Relaxed crystal structures

KLiMgSe2 (I-4m2), relaxed in HSE06:
{"group": "I-4m2", "cell": {"a": 4.257, "c": 13.995}, "sites": [["K", "2a", 0, 0, 0], ["Li", "2c", 0, 0.5, 0.25], ["Mg", "2d", 0, 0.5, 0.75], ["Se", "4e", 0, 0, 0.3538]]}

Mg2HgZnSe4 (I-42m), relaxed in HSE06:
{"group": "I-42m", "cell": {"a": 5.963, "c": 11.788}, "sites": [["Mg", "4d", 0, 0.5, 0.25], ["Hg", "2a", 0, 0, 0], ["Zn", "2b", 0, 0, 0.5], ["Se", "8i", 0.2355, 0.2355, 0.3747]]}

MgCd4Se5 (I-4), relaxed in HSE06:
{"group": "I-4", "cell": {"a": 9.645, "c": 6.103}, "sites": [["Mg", "2a", 0, 0, 0], ["Cd", "8g", 0.1006, 0.2983, 0.5002], ["Se", "2c", 0, 0.5, 0.25], ["Se", "8g", 0.0971, 0.8041, 0.7567]]}

CsMgScSe3 (Cmcm), relaxed in HSE06:
{"group": "Cmcm", "cell": {"a": 4.105, "b": 16.209, "c": 10.733}, "sites": [["Cs", "4c", 0, 0.2583, 0.25], ["Mg", "4c", 0, 0.5356, 0.25], ["Sc", "4a", 0, 0, 0], ["Se", "4c", 0, 0.944, 0.25], ["Se", "8f", 0, 0.3899, 0.5452]]}

Mg2HgSe3 (Cc), relaxed in HSE06:
{"group": "Cc", "cell": {"a": 7.373, "b": 12.768, "c": 7.395, "beta": 109.61}, "sites": [["Mg", "4a", 0, 0.0823, 0], ["Mg", "4a", 0.0035, 0.2491, 0.5004], ["Hg", "4a", 0.0029, 0.4138, -0.0001], ["Se", "4a", 0.371, 0.0873, 0.117], ["Se", "4a", 0.3742, 0.2564, 0.6303], ["Se", "4a", 0.3878, 0.4162, 0.1302]]}

MgHg3Se4 (P-43m), relaxed in HSE06:
{"group": "P-43m", "cell": {"a": 6.119}, "sites": [["Mg", "1a", 0, 0, 0], ["Hg", "3c", 0, 0.5, 0.5], ["Se", "4e", 0.2444, 0.2444, 0.2444]]}

Mg3CdSe4 (P-43m), relaxed in HSE06:
{"group": "P-43m", "cell": {"a": 5.997}, "sites": [["Mg", "3c", 0, 0.5, 0.5], ["Cd", "1a", 0, 0, 0], ["Se", "4e", 0.2555, 0.2555, 0.2555]]}
